Relaxed point defects in InGaTe2 (R3m)

Each is one defect in a periodic cell, named by the atoms that it adds and removes. Nearby atoms may have rearranged, and its site needn't be the most stable one. Unless it was free, the lattice is the bulk crystal's, which may come from another functional.

One Te vacancy (Ga12In12Te23, charge +2), loosely relaxed in r2SCAN+rVV10:
47
Lattice="-8.3669 2.4153 -8.6789 -2.0917 -8.4536 -8.6789 -10.4586 1.2077 8.6789" pbc="T T T"
Te -12.61 -4.837 -13.516
Te -4.232 -7.239 -10.197
Te -14.605 -3.599 -10.216
Te -10.453 -3.644 -10.164
Te -6.286 -3.629 -10.159
Te -8.387 -0.056 -10.194
In -16.663 -4.857 -8.825
In -12.545 -4.823 -8.711
In -8.364 -4.828 -8.686
In -10.472 -1.242 -8.707
Ga -16.23 -5.073 -6.251
Ga -8.891 2.114 -6.246
Ga -12.482 -4.826 -6.097
Ga -8.339 -4.807 -6.083
Ga -4.185 -4.836 -6.114
Ga -10.508 -1.258 -6.093
Ga -14.638 -1.204 -6.124
Ga -6.274 -1.194 -6.122
Te -6.238 -3.591 -4.876
Te -12.573 -0.003 -4.874
Te -16.702 0.051 -4.858
Te -8.379 -7.208 -4.839
Te -14.589 -3.596 -4.832
Te -10.435 -3.633 -4.832
Te -2.094 -3.617 -4.839
Te -8.394 -0.043 -4.832
Te -4.178 0.006 -4.84
Te -12.58 -2.42 -1.504
Te -8.348 -2.392 -1.505
Te -4.182 -2.406 -1.468
Te -14.646 1.172 -1.52
Te -10.48 1.208 -1.463
Te -6.282 1.243 -1.512
Te -10.475 -6.066 -1.397
In -10.452 -3.595 -0.122
In -6.273 -3.622 -0.05
In -0.078 -0.053 -0.132
In -8.349 0.029 -0.051
In -14.654 -3.636 -0.04
In -16.736 -0.001 -0.049
In -12.562 -0.018 -0.035
In -4.22 0.017 -0.036
Ga -10.437 -3.096 2.443
Ga -12.523 0.019 2.584
Ga -4.269 -0.009 2.582
Ga -8.338 0.079 2.56
Te -10.444 1.223 3.806

One Te vacancy (Ga12In12Te23, charge -2), relaxed in r2SCAN+rVV10:
47
Lattice="-8.3669 2.4153 -8.6789 -2.0917 -8.4536 -8.6789 -10.4586 1.2077 8.6789" pbc="T T T"
Ga -10.419 -6.041 -14.909
Te -12.536 -4.824 -13.562
Te -8.345 -4.917 -13.464
Te -4.347 -7.182 -10.202
Te -14.545 -3.621 -10.231
Te -10.412 -3.538 -10.125
Te -6.267 -3.48 -10.147
Te -8.341 0.281 -10.029
In -12.518 -4.817 -8.721
In -8.321 -4.817 -8.745
In -16.896 -4.33 -8.748
In -10.405 -1.102 -8.663
Ga -16.708 -4.875 -6.146
Ga -4.19 -4.853 -6.133
Ga -12.561 -4.842 -6.113
Ga -8.351 -4.841 -6.134
Ga -14.652 -1.247 -6.141
Ga -10.455 -1.222 -6.05
Ga -6.274 -1.211 -6.062
Te -2.036 -3.687 -4.99
Te -16.783 -0.062 -4.971
Te -8.417 -7.254 -4.92
Te -10.449 -3.679 -4.888
Te -14.598 -3.618 -4.861
Te -6.276 -3.642 -4.889
Te -12.585 -0.021 -4.865
Te -8.378 -0.017 -4.867
Te -4.155 -0.067 -4.849
Te -8.497 -2.585 -1.464
Te -4.163 -2.386 -1.46
Te -10.478 1.214 -1.497
Te -12.433 -2.494 -1.398
Te -6.339 1.161 -1.437
Te -14.71 1.469 -1.384
In -12.345 -6.697 -0.192
In -10.415 -4.528 -0.164
In -14.636 -3.571 -0.071
In -6.282 -3.636 -0.089
In -8.452 -0.138 -0.075
In -12.609 0.02 -0.078
In -4.201 0.01 0.023
In -16.743 0.142 0.014
Ga -10.448 -3.842 2.41
Ga -8.399 -0.058 2.528
Ga -12.575 -0.045 2.54
Ga -4.169 -0.007 2.63
Te -10.464 1.184 3.755

One Ga vacancy (Ga11In12Te24, charge -3), relaxed in r2SCAN+rVV10:
47
Lattice="-8.3669 2.4153 -8.6789 -2.0917 -8.4536 -8.6789 -10.4586 1.2077 8.6789" pbc="T T T"
In -10.565 -6.048 -16.307
Te -8.388 -4.841 -13.691
Te -12.589 -4.803 -13.575
Te -4.102 -7.281 -10.192
Te -14.671 -3.619 -10.191
Te -10.461 -3.623 -10.211
Te -6.257 -3.636 -10.218
Te -8.34 0.122 -10.095
In -12.554 -4.82 -8.765
In -8.35 -4.825 -8.771
In -10.379 -1.177 -8.766
In -16.781 -4.8 -8.72
Ga -12.536 -4.834 -6.152
Ga -8.356 -4.826 -6.152
Ga -10.365 -1.202 -6.151
Ga -4.208 -4.913 -6.134
Ga -16.753 -4.771 -6.114
Ga -14.611 -1.19 -6.132
Ga -6.332 -1.217 -6.139
Te -8.394 -7.241 -4.957
Te -12.504 0.034 -4.983
Te -8.346 -0.012 -4.973
Te -14.594 -3.609 -4.924
Te -10.456 -3.644 -4.942
Te -6.27 -3.635 -4.944
Te -2.099 -3.641 -4.946
Te -16.706 0.03 -4.925
Te -4.209 0.014 -4.938
Te -12.549 -2.411 -1.484
Te -8.374 -2.444 -1.524
Te -4.179 -2.408 -1.489
Te -14.645 1.212 -1.487
Te -10.472 1.197 -1.515
Te -6.284 1.201 -1.526
Te -10.624 -6.126 -1.305
In -14.646 -3.708 -0.074
In -6.27 -3.622 -0.059
In -16.781 -0.009 -0.07
In -8.361 -0.022 -0.088
In -4.101 0.062 -0.092
In -10.452 -3.672 -0.044
In -12.565 -0.002 -0.043
Ga -8.37 0.002 2.52
Ga -4.121 0.085 2.529
Ga -10.422 -3.671 2.563
Ga -12.585 -0.011 2.563
Te -10.467 1.199 3.738

One Ga vacancy (Ga11In12Te24, charge -2, atomic moments summing to 0.7 μB), loosely relaxed in r2SCAN+rVV10:
47
Lattice="-8.3669 2.4153 -8.6789 -2.0917 -8.4536 -8.6789 -10.4586 1.2077 8.6789" pbc="T T T"
In -10.483 -6.054 -16.277
Te -12.499 -4.85 -13.784
Te -8.435 -4.865 -13.804
Te -6.287 -3.636 -10.272
Te -14.654 -3.62 -10.222
Te -10.46 -3.631 -10.239
Te -4.032 -7.318 -9.944
Te -8.354 0.174 -9.916
In -12.55 -4.823 -8.767
In -8.355 -4.824 -8.778
In -10.437 -1.23 -8.753
In -16.73 -4.821 -8.729
Ga -8.359 -4.825 -6.151
Ga -16.724 -4.787 -6.121
Ga -12.54 -4.841 -6.147
Ga -4.219 -4.846 -6.137
Ga -14.626 -1.207 -6.126
Ga -10.415 -1.247 -6.144
Ga -6.297 -1.247 -6.139
Te -8.356 0.054 -5.13
Te -12.526 0.016 -4.968
Te -8.397 -7.224 -4.926
Te -10.459 -3.664 -4.913
Te -14.599 -3.623 -4.901
Te -6.288 -3.637 -4.901
Te -2.087 -3.627 -4.937
Te -16.711 0.033 -4.913
Te -4.196 0.013 -4.926
Te -6.29 1.215 -1.566
Te -12.548 -2.401 -1.503
Te -8.367 -2.425 -1.545
Te -4.187 -2.412 -1.501
Te -14.64 1.209 -1.516
Te -10.466 1.204 -1.53
Te -10.643 -6.14 -1.193
In -14.669 -3.615 -0.07
In -10.444 -3.622 -0.052
In -6.277 -3.63 -0.068
In -16.734 -0.04 -0.072
In -12.557 0.007 -0.055
In -8.354 -0.006 -0.092
In -4.186 0.037 -0.08
Ga -8.364 0.009 2.525
Ga -4.183 0.056 2.53
Ga -10.417 -3.635 2.553
Ga -12.576 -0.005 2.555
Te -10.465 1.197 3.749

One In vacancy (Ga12In11Te24, charge -1), loosely relaxed in r2SCAN+rVV10:
47
Lattice="-8.3669 2.4153 -8.6789 -2.0917 -8.4536 -8.6789 -10.4586 1.2077 8.6789" pbc="T T T"
Ga -10.488 -6.045 -16.382
Te -12.382 -4.909 -13.919
Te -8.513 -4.916 -13.866
Te -14.666 -3.617 -10.165
Te -10.452 -3.614 -10.198
Te -6.297 -3.619 -10.215
Te -3.965 -7.351 -9.716
Te -8.369 0.254 -9.69
In -16.716 -4.843 -8.663
In -12.547 -4.812 -8.717
In -8.364 -4.827 -8.726
In -14.643 -1.214 -8.682
In -10.482 -1.245 -8.674
Ga -16.73 -4.811 -6.054
Ga -12.549 -4.837 -6.09
Ga -8.36 -4.832 -6.095
Ga -4.192 -4.823 -6.073
Ga -14.627 -1.212 -6.055
Ga -10.427 -1.243 -6.064
Ga -6.277 -1.235 -6.064
Te -8.353 0.152 -5.204
Te -8.375 -7.23 -4.868
Te -10.455 -3.666 -4.853
Te -2.074 -3.605 -4.862
Te -16.718 0.021 -4.854
Te -12.532 0.008 -4.888
Te -4.172 0.004 -4.853
Te -14.619 -3.629 -4.838
Te -6.289 -3.644 -4.841
Te -12.541 -2.387 -1.464
Te -8.368 -2.433 -1.49
Te -4.194 -2.421 -1.461
Te -14.635 1.215 -1.482
Te -10.442 1.225 -1.494
Te -6.271 1.222 -1.533
Te -10.711 -6.163 -0.993
In -8.343 -0.001 -0.053
In -14.657 -3.56 -0.008
In -10.456 -3.584 0.021
In -16.697 -0.029 0.001
In -12.536 0.029 -0.018
In -4.221 0.008 -0.02
Ga -10.432 -3.634 2.628
Ga -12.556 0.004 2.599
Ga -8.352 0.001 2.574
Ga -4.183 0.033 2.587
Te -10.448 1.203 3.803

One In vacancy (Ga12In11Te24, charge -2, atomic moments summing to 0.7 μB), loosely relaxed in r2SCAN+rVV10:
47
Lattice="-8.3669 2.4153 -8.6789 -2.0917 -8.4536 -8.6789 -10.4586 1.2077 8.6789" pbc="T T T"
Ga -10.49 -6.057 -16.412
Te -12.457 -4.863 -13.78
Te -8.461 -4.878 -13.769
Te -14.662 -3.617 -10.159
Te -10.455 -3.622 -10.183
Te -6.287 -3.626 -10.218
Te -4.004 -7.326 -9.83
Te -8.358 0.202 -9.812
In -16.734 -4.825 -8.657
In -12.549 -4.818 -8.715
In -8.351 -4.826 -8.726
In -4.206 -4.802 -8.684
In -14.638 -1.212 -8.681
In -10.445 -1.229 -8.677
In -6.27 -1.242 -8.677
Ga -12.543 -4.837 -6.093
Ga -8.348 -4.829 -6.096
Ga -4.215 -4.845 -6.07
Ga -14.618 -1.204 -6.058
Ga -10.404 -1.231 -6.069
Ga -6.301 -1.236 -6.063
Ga -16.738 -4.783 -6.049
Te -8.351 0.095 -5.103
Te -8.392 -7.229 -4.873
Te -10.451 -3.666 -4.868
Te -2.082 -3.621 -4.88
Te -16.707 0.035 -4.859
Te -12.524 0.023 -4.9
Te -4.18 0.01 -4.871
Te -14.601 -3.622 -4.842
Te -6.29 -3.636 -4.836
Te -12.545 -2.395 -1.456
Te -8.368 -2.434 -1.483
Te -14.645 1.213 -1.46
Te -10.457 1.211 -1.484
Te -6.274 1.219 -1.524
Te -4.183 -2.414 -1.445
Te -10.669 -6.151 -1.093
In -8.345 -0.003 -0.051
In -10.456 -3.617 0.018
In -12.552 0.015 -0.011
In -4.19 0.031 -0.016
Ga -10.418 -3.647 2.623
Ga -12.565 -0.005 2.599
Ga -8.359 0.009 2.571
Ga -4.167 0.061 2.591
Te -10.459 1.201 3.798

One interstitial Te atom (Ga12In12Te25, charge -2), loosely relaxed in r2SCAN+rVV10:
49
Lattice="-8.3669 2.4153 -8.6789 -2.0917 -8.4536 -8.6789 -10.4586 1.2077 8.6789" pbc="T T T"
Ga -10.538 -6.082 -14.762
Te -8.521 -4.768 -13.563
Te -12.648 -4.958 -13.538
Te -4.208 -7.378 -10.146
Te -14.687 -3.662 -10.096
Te -8.323 -0.153 -10.066
Te -10.566 -3.768 -10.027
Te -6.175 -3.705 -10.041
In -8.367 -4.861 -8.696
In -10.461 -1.308 -8.693
In -8.384 2.292 -8.692
In -16.674 -5.035 -8.635
In -12.746 -4.992 -8.523
Ga -8.281 -4.8 -6.121
Ga -14.748 -1.223 -6.095
Ga -10.41 -1.241 -6.095
Ga -3.992 -4.93 -5.993
Ga -16.95 -4.835 -6.043
Ga -6.122 -1.121 -6.035
Ga -12.461 -4.811 -5.938
Te -14.76 -3.635 -4.959
Te -6.16 -3.627 -4.965
Te -12.596 -0.05 -4.954
Te -8.385 -7.219 -4.928
Te -16.858 -0.003 -4.948
Te -8.35 -0.033 -4.873
Te -10.307 -3.597 -4.832
Te -4.228 0.167 -4.687
Te -2.159 -3.84 -4.474
Te -12.583 -2.903 -2.025
Te -14.931 1.362 -1.915
Te -10.337 1.269 -1.636
Te -4.222 -2.501 -1.437
Te -8.474 -2.436 -1.363
In -12.678 -0.194 -1.355
Te -6.324 1.142 -1.42
Te -10.442 -6.062 -1.288
In -14.463 -3.708 0.031
In -6.342 -3.654 0.001
In -10.695 -3.554 0.038
In -16.431 -0.053 0.044
In -4.207 -0.068 -0.025
In -8.452 -0.01 0.052
Te -13.186 -0.871 1.221
Ga -12.629 1.607 1.971
Ga -4.247 -0.03 2.564
Ga -8.49 0.074 2.65
Ga -10.741 -3.535 2.665
Te -10.508 1.251 3.89

One interstitial Ga atom (Ga13In12Te24, charge +3), relaxed in r2SCAN+rVV10:
49
Lattice="-8.3669 2.4153 -8.6789 -2.0917 -8.4536 -8.6789 -10.4586 1.2077 8.6789" pbc="T T T"
Ga -10.478 -6.053 -14.745
Te -8.371 -4.842 -13.561
Te -12.569 -4.824 -13.545
Te -10.478 -3.639 -10.289
Te -4.201 -7.325 -10.24
Te -8.448 0.022 -10.244
Te -6.243 -3.617 -10.146
Te -14.674 -3.52 -10.053
In -8.389 -4.849 -8.833
In -16.867 -4.883 -8.693
In -12.448 -4.83 -8.707
In -10.369 -1.325 -8.722
In -14.692 -1.226 -8.282
Ga -6.278 -0.955 -6.254
Ga -8.585 -4.956 -6.231
Ga -3.958 -4.955 -6.242
Ga -16.719 -4.825 -6.056
Ga -12.594 -4.8 -6.082
Ga -10.47 -1.212 -6.097
Ga -14.65 -1.21 -5.724
Te -6.279 -3.619 -5.414
Te -8.374 -7.247 -4.876
Te -10.474 -3.623 -4.89
Te -2.085 -3.617 -4.885
Te -8.374 -0.025 -4.874
Te -4.178 -0.016 -4.89
Te -14.657 -3.692 -4.757
Te -12.476 0.049 -4.812
Te -16.796 0.033 -4.75
Ga -6.273 -3.605 -2.775
Te -12.47 -2.407 -1.579
Te -14.589 1.248 -1.583
Te -6.288 1.2 -1.611
Te -10.532 -6.09 -1.51
Te -10.445 1.211 -1.468
Te -8.308 -2.48 -1.382
Te -4.295 -2.467 -1.302
In -14.548 -3.677 -0.172
In -16.734 0.09 -0.184
In -12.563 -0.022 -0.068
In -10.552 -3.736 -0.005
In -0.071 -0.045 -0.004
In -8.303 0.09 -0.025
In -4.228 0.146 -0.031
Ga -12.565 -0.017 2.532
Ga -10.426 -3.624 2.627
Ga -8.354 -0.045 2.603
Ga -4.191 0 2.587
Te -10.461 1.207 3.715

One interstitial Ga atom (Ga13In12Te24, charge +2, atomic moments summing to 0.7 μB), relaxed in r2SCAN+rVV10:
49
Lattice="-8.3669 2.4153 -8.6789 -2.0917 -8.4536 -8.6789 -10.4586 1.2077 8.6789" pbc="T T T"
Ga -10.477 -6.059 -14.749
Te -12.559 -4.813 -13.551
Te -8.379 -4.847 -13.545
Te -10.523 -3.615 -10.27
Te -8.463 0.018 -10.254
Te -4.208 -7.333 -10.248
Te -6.264 -3.63 -10.147
Te -14.65 -3.564 -9.996
In -8.439 -4.87 -8.873
In -16.819 -4.872 -8.669
In -10.392 -1.296 -8.695
In -12.46 -4.84 -8.645
In -14.66 -1.213 -8.34
Ga -8.602 -4.959 -6.277
Ga -3.95 -4.963 -6.292
Ga -6.276 -0.959 -6.306
Ga -10.459 -1.222 -6.078
Ga -16.724 -4.835 -6.047
Ga -12.559 -4.811 -6.029
Ga -14.64 -1.21 -5.779
Te -6.273 -3.629 -5.635
Te -8.361 -7.216 -4.861
Te -2.123 -3.612 -4.88
Te -8.354 -0.033 -4.88
Te -4.191 -0.038 -4.903
Te -14.654 -3.681 -4.762
Te -10.435 -3.626 -4.849
Te -16.782 0.024 -4.756
Te -12.477 0.05 -4.81
Ga -6.307 -3.615 -2.892
Te -12.461 -2.396 -1.593
Te -6.298 1.15 -1.582
Te -14.579 1.264 -1.584
Te -10.513 -6.071 -1.457
Te -10.431 1.222 -1.447
Te -8.349 -2.461 -1.3
Te -4.254 -2.448 -1.297
In -14.534 -3.681 -0.211
In -16.736 0.102 -0.224
In -12.557 -0.017 -0.072
In -10.556 -3.696 0.036
In -0.066 -0.047 -0.011
In -8.328 0.072 0.031
In -4.214 0.113 -0.011
Ga -12.556 -0.014 2.536
Ga -8.355 -0.02 2.647
Ga -4.189 0.013 2.599
Ga -10.458 -3.62 2.656
Te -10.473 1.2 3.774

One interstitial In atom (Ga12In13Te24, charge +3), loosely relaxed in r2SCAN+rVV10:
49
Lattice="-8.3669 2.4153 -8.6789 -2.0917 -8.4536 -8.6789 -10.4586 1.2077 8.6789" pbc="T T T"
Ga -10.486 -6.055 -14.741
Te -8.378 -4.844 -13.552
Te -12.567 -4.81 -13.542
Te -4.196 -7.341 -10.273
Te -10.52 -3.623 -10.299
Te -8.461 0.026 -10.273
Te -6.259 -3.63 -10.109
Te -14.687 -3.545 -9.952
In -8.448 -4.883 -8.882
In -16.879 -4.914 -8.665
In -12.45 -4.831 -8.669
In -10.328 -1.336 -8.7
In -8.447 2.362 -8.686
In -14.712 -1.224 -8.251
Ga -8.649 -4.99 -6.283
Ga -3.904 -4.981 -6.299
Ga -6.272 -0.898 -6.312
Ga -10.458 -1.222 -6.081
Ga -16.721 -4.834 -6.036
Ga -12.591 -4.801 -6.047
Te -6.285 -3.625 -5.684
Ga -14.65 -1.206 -5.703
Te -8.36 -7.229 -4.86
Te -10.459 -3.628 -4.866
Te -2.1 -3.609 -4.886
Te -8.359 -0.032 -4.873
Te -4.18 -0.037 -4.892
Te -12.463 0.059 -4.81
Te -14.664 -3.689 -4.738
Te -16.797 0.03 -4.721
In -6.244 -3.589 -2.936
Te -12.453 -2.393 -1.603
Te -6.298 1.155 -1.618
Te -14.571 1.255 -1.61
Te -10.526 -6.09 -1.482
Te -10.425 1.225 -1.452
Te -8.339 -2.465 -1.288
Te -4.266 -2.46 -1.176
In -14.511 -3.697 -0.223
In -16.73 0.124 -0.236
In -12.553 -0.014 -0.079
In -10.58 -3.734 0.021
In -8.308 0.098 0.022
In -4.212 0.179 -0.02
Ga -12.554 -0.011 2.524
Ga -10.432 -3.618 2.649
Ga -8.35 -0.037 2.648
Ga -4.187 0.015 2.592
Te -10.468 1.206 3.745

One interstitial In atom (Ga12In13Te24, charge +1), relaxed in r2SCAN+rVV10:
49
Lattice="-8.3669 2.4153 -8.6789 -2.0917 -8.4536 -8.6789 -10.4586 1.2077 8.6789" pbc="T T T"
Ga -10.425 -6.021 -14.706
Te -12.544 -4.81 -13.54
Te -8.332 -4.783 -13.541
Te -14.674 -3.622 -10.201
Te -10.423 -3.584 -10.208
Te -6.282 -3.639 -10.235
Te -4.182 -7.21 -9.994
Te -8.252 -0.048 -9.944
In -16.767 -4.846 -8.788
In -12.534 -4.796 -8.8
In -8.352 -4.828 -8.727
In -20.845 -4.795 -8.614
In -14.794 -1.296 -8.618
In -10.454 -1.254 -8.634
Ga -16.76 -4.748 -6.184
Ga -12.537 -4.729 -6.198
Ga -8.369 -4.829 -6.102
Ga -4.267 -4.84 -6.085
Ga -6.284 -1.301 -6.041
Ga -14.683 -1.211 -6.023
Ga -10.459 -1.214 -6.043
Te -2.092 -3.589 -5.093
Te -4.164 0.046 -5.038
Te -8.396 -7.235 -4.873
Te -14.648 -3.658 -4.904
Te -10.464 -3.635 -4.874
Te -16.772 0.038 -4.874
Te -12.57 -0.008 -4.857
Te -8.337 -0.011 -4.869
Te -6.296 -3.664 -4.785
In -2.02 -1.244 -3.036
Te -10.499 -6.054 -1.553
Te -12.579 -2.47 -1.561
Te -8.361 -2.445 -1.558
Te -14.716 1.197 -1.569
Te -10.379 1.249 -1.585
Te -6.222 1.216 -1.529
Te -4.278 -2.472 -1.308
In -12.527 0.018 -0.297
In -10.457 -3.634 -0.113
In -8.323 -0.022 -0.128
In -14.673 -3.504 0.011
In -16.574 -0.154 0.061
In -4.233 0.012 0.056
Ga -12.575 0.034 2.286
Ga -10.39 -3.641 2.496
Ga -8.29 -0.027 2.478
Ga -4.196 0.006 2.648
Te -10.449 1.226 3.533

One interstitial In atom (Ga12In13Te24, charge +2, atomic moments summing to 0.6 μB), relaxed in r2SCAN+rVV10:
49
Lattice="-8.3669 2.4153 -8.6789 -2.0917 -8.4536 -8.6789 -10.4586 1.2077 8.6789" pbc="T T T"
Ga -10.489 -6.065 -14.736
Te -8.394 -4.855 -13.521
Te -12.556 -4.793 -13.538
Te -4.204 -7.348 -10.271
Te -10.549 -3.598 -10.283
Te -8.477 0.023 -10.27
Te -6.274 -3.635 -10.148
Te -14.668 -3.579 -9.915
In -8.475 -4.901 -8.924
In -10.347 -1.315 -8.662
In -8.443 2.361 -8.683
In -16.831 -4.904 -8.63
In -12.453 -4.836 -8.625
In -14.672 -1.207 -8.32
Ga -8.674 -5 -6.324
Ga -3.904 -4.984 -6.34
Ga -6.275 -0.908 -6.349
Ga -10.439 -1.232 -6.052
Ga -16.736 -4.848 -6.012
Ga -12.559 -4.812 -6.01
Te -6.293 -3.641 -5.925
Ga -14.645 -1.205 -5.767
Te -2.143 -3.606 -4.871
Te -4.197 -0.064 -4.892
Te -8.336 -0.039 -4.862
Te -8.363 -7.202 -4.84
Te -10.426 -3.636 -4.828
Te -12.469 0.059 -4.812
Te -14.659 -3.678 -4.75
Te -16.791 0.022 -4.74
In -6.253 -3.583 -3.069
Te -12.44 -2.385 -1.608
Te -6.297 1.107 -1.596
Te -14.556 1.271 -1.6
Te -10.508 -6.078 -1.424
Te -10.419 1.233 -1.436
Te -8.368 -2.449 -1.234
Te -4.215 -2.43 -1.175
In -14.511 -3.692 -0.261
In -16.731 0.128 -0.27
In -12.547 -0.014 -0.072
In -4.198 0.155 0.015
In -10.574 -3.699 0.063
In -8.328 0.085 0.059
Ga -12.553 -0.014 2.537
Ga -4.186 0.039 2.619
Ga -10.471 -3.625 2.68
Ga -8.357 -0.014 2.673
Te -10.483 1.2 3.794

Te in place of one Ga atom (Ga11In12Te25, charge +1), relaxed in r2SCAN+rVV10:
48
Lattice="-8.3669 2.4153 -8.6789 -2.0917 -8.4536 -8.6789 -10.4586 1.2077 8.6789" pbc="T T T"
Te -10.507 -6.124 -14.383
Te -12.932 -4.528 -13.478
Te -6.272 -3.662 -10.305
Te -10.463 -3.649 -10.265
Te -14.653 -3.591 -10.178
Te -8.401 0.003 -10.079
Te -4.181 -7.285 -10.048
In -12.539 -4.864 -8.796
In -8.361 -4.826 -8.783
In -16.681 -4.836 -8.697
In -10.517 -1.289 -8.741
In -8.38 2.379 -8.613
Ga -6.157 -1.316 -6.259
Ga -12.519 -4.893 -6.186
Ga -8.352 -4.816 -6.161
Ga -4.228 -4.73 -6.165
Ga -16.601 -4.811 -6.095
Ga -10.538 -1.353 -6.144
Ga -14.617 -1.193 -6.062
Te -8.484 -7.188 -4.902
Te -10.473 -3.731 -4.907
Te -14.518 -3.637 -4.888
Te -6.284 -3.594 -4.906
Te -2.111 -3.593 -4.922
Te -8.294 -0.473 -4.939
Te -12.511 0.018 -4.886
Te -4.189 -0.007 -4.943
Te -16.682 0.112 -4.881
Te -18.484 -3.416 -4.786
Te -10.449 1.196 -1.602
Te -14.622 1.254 -1.56
Te -8.36 -2.451 -1.492
Te -12.535 -2.423 -1.516
Te -4.204 -2.401 -1.467
Te -6.281 1.205 -1.55
Te -10.494 -6.049 -1.332
In -16.665 -0.051 -0.172
In -14.651 -3.573 -0.088
In -12.535 0.018 -0.106
In -8.38 0.004 -0.106
In -10.452 -3.567 0
In -6.275 -3.622 0.001
In -4.257 0 -0.001
Ga -12.56 0.004 2.512
Ga -8.404 0.055 2.5
Ga -10.389 -3.502 2.593
Ga -4.311 0.043 2.601
Te -10.494 1.19 3.75

Te in place of one In atom (Ga12In11Te25, charge +1), loosely relaxed in r2SCAN+rVV10:
48
Lattice="-8.3669 2.4153 -8.6789 -2.0917 -8.4536 -8.6789 -10.4586 1.2077 8.6789" pbc="T T T"
Ga -10.356 -6.031 -14.816
Te -12.506 -4.844 -13.691
Te -8.335 -4.801 -13.571
Te -4.473 -6.901 -10.332
Te -6.341 -3.584 -10.253
Te -10.527 -3.669 -10.162
Te -14.69 -3.644 -10.155
Te -8.2 -0.337 -10.17
In -12.589 -4.871 -8.687
In -8.373 -4.83 -8.742
In -10.46 -1.261 -8.724
In -16.692 -4.908 -8.632
Ga -14.612 -1.182 -6.164
Ga -12.543 -4.847 -6.083
Ga -8.337 -4.828 -6.126
Ga -4.192 -4.782 -6.079
Ga -10.458 -1.217 -6.119
Ga -16.694 -4.836 -6.036
Ga -6.196 -1.262 -5.984
Te -8.342 0.01 -4.951
Te -8.348 -7.246 -4.929
Te -14.611 -3.573 -4.899
Te -10.438 -3.629 -4.903
Te -2.076 -3.615 -4.875
Te -16.69 0.014 -4.91
Te -12.535 0.025 -4.921
Te -6.28 -3.665 -4.793
Te -4.137 0.009 -4.811
Te -12.583 -2.386 -1.49
Te -8.408 -2.439 -1.529
Te -4.122 -2.392 -1.531
Te -14.647 1.189 -1.478
Te -10.482 1.207 -1.515
Te -6.367 1.202 -1.515
Te -10.499 -6.082 -1.395
Te -0.189 -0.085 -0.234
In -6.252 -3.594 -0.1
In -4.215 0.051 -0.115
In -10.505 -3.558 -0.005
In -14.709 -3.477 0.001
In -12.53 0.019 -0.015
In -8.419 -0.016 -0.041
In -16.588 -0.092 0.102
Ga -4.179 -0.002 2.498
Ga -10.432 -3.588 2.593
Ga -12.528 0.011 2.602
Ga -8.375 0.009 2.566
Te -10.444 1.205 3.837

Ga in place of one Te atom (Ga13In12Te23, charge +1), relaxed in r2SCAN+rVV10:
48
Lattice="-8.3669 2.4153 -8.6789 -2.0917 -8.4536 -8.6789 -10.4586 1.2077 8.6789" pbc="T T T"
In -10.444 -6.012 -17.098
Ga -10.447 -5.953 -14.432
Te -12.713 -4.811 -13.569
Ga -8.396 -5.579 -13.024
Te -10.448 -3.656 -10.271
Te -6.299 -3.62 -10.285
Te -4.085 -7.294 -10.125
Te -14.747 -3.674 -10.093
Te -8.368 0.089 -10.043
In -12.549 -4.839 -8.782
In -8.354 -4.805 -8.755
In -10.468 -1.255 -8.781
In -6.285 -1.256 -8.725
In -16.764 -4.803 -8.425
Ga -12.509 -4.846 -6.163
Ga -4.224 -4.849 -6.154
Ga -10.496 -1.29 -6.167
Ga -8.344 -4.843 -6.136
Ga -6.284 -1.258 -6.112
Ga -14.627 -1.234 -6.129
Ga -16.76 -4.708 -5.758
Te -12.556 0.023 -4.975
Te -8.395 -7.247 -4.925
Te -10.435 -3.67 -4.914
Te -6.273 -3.653 -4.889
Te -2.084 -3.685 -4.915
Te -8.424 -0.112 -4.927
Te -4.159 -0.073 -4.897
Te -16.727 0.047 -4.948
Te -14.502 -3.611 -4.841
Te -6.263 1.304 -1.694
Te -8.342 -2.422 -1.564
Te -10.488 1.205 -1.567
Te -4.205 -2.456 -1.535
Te -12.592 -2.395 -1.538
Te -10.472 -6.148 -1.378
Te -14.657 1.288 -1.355
In -10.464 -3.654 -0.225
In -8.354 0.026 -0.188
In -4.185 -0.002 -0.158
In -14.683 -3.627 -0.099
In -6.282 -3.643 -0.057
In -12.54 -0.006 -0.059
Ga -10.446 -3.225 2.355
Ga -12.518 0 2.543
Ga -4.259 0.01 2.479
Ga -8.336 0.066 2.453
Te -10.425 1.19 3.729

Ga in place of one Te atom (Ga13In12Te23, charge -3), loosely relaxed in r2SCAN+rVV10:
48
Lattice="-8.3669 2.4153 -8.6789 -2.0917 -8.4536 -8.6789 -10.4586 1.2077 8.6789" pbc="T T T"
In -10.394 -6.022 -17.222
Ga -9.973 -5.786 -14.562
Te -12.533 -4.83 -13.665
Ga -8.333 -4.819 -12.832
Te -10.483 -3.637 -10.259
Te -6.289 -3.638 -10.261
Te -8.358 0.041 -10.198
Te -4.152 -7.272 -10.149
Te -14.702 -3.664 -10.14
In -12.557 -4.836 -8.756
In -8.377 -4.846 -8.806
In -10.439 -1.207 -8.789
In -16.808 -4.825 -8.532
Ga -8.365 -4.835 -6.19
Ga -10.408 -1.192 -6.177
Ga -12.575 -4.834 -6.148
Ga -4.175 -4.836 -6.135
Ga -14.647 -1.224 -6.124
Ga -6.284 -1.21 -6.134
Ga -17.19 -4.616 -5.885
Ga -18.836 -1.704 -5.86
Te -8.376 -7.241 -4.984
Te -14.659 -3.646 -4.984
Te -10.446 -3.631 -4.98
Te -6.307 -3.648 -4.955
Te -16.724 -0.004 -4.957
Te -12.523 -0.011 -4.959
Te -8.361 0.006 -4.969
Te -4.198 -0.007 -4.972
Te -2.109 -3.623 -4.948
Te -10.464 -6.032 -1.513
Te -12.522 -2.451 -1.511
Te -8.413 -2.467 -1.496
Te -4.208 -2.44 -1.532
Te -14.657 1.235 -1.485
Te -10.468 1.189 -1.525
Te -6.291 1.167 -1.548
In -14.642 -3.613 -0.075
In -6.294 -3.642 -0.054
In -16.743 -0.024 -0.075
In -12.572 -0.033 -0.079
In -8.377 -0.048 -0.073
In -4.179 -0.021 -0.076
In -10.474 -3.675 0.15
Ga -12.604 -0.04 2.526
Ga -8.382 -0.044 2.534
Ga -4.144 0.004 2.529
Te -10.486 1.187 3.719
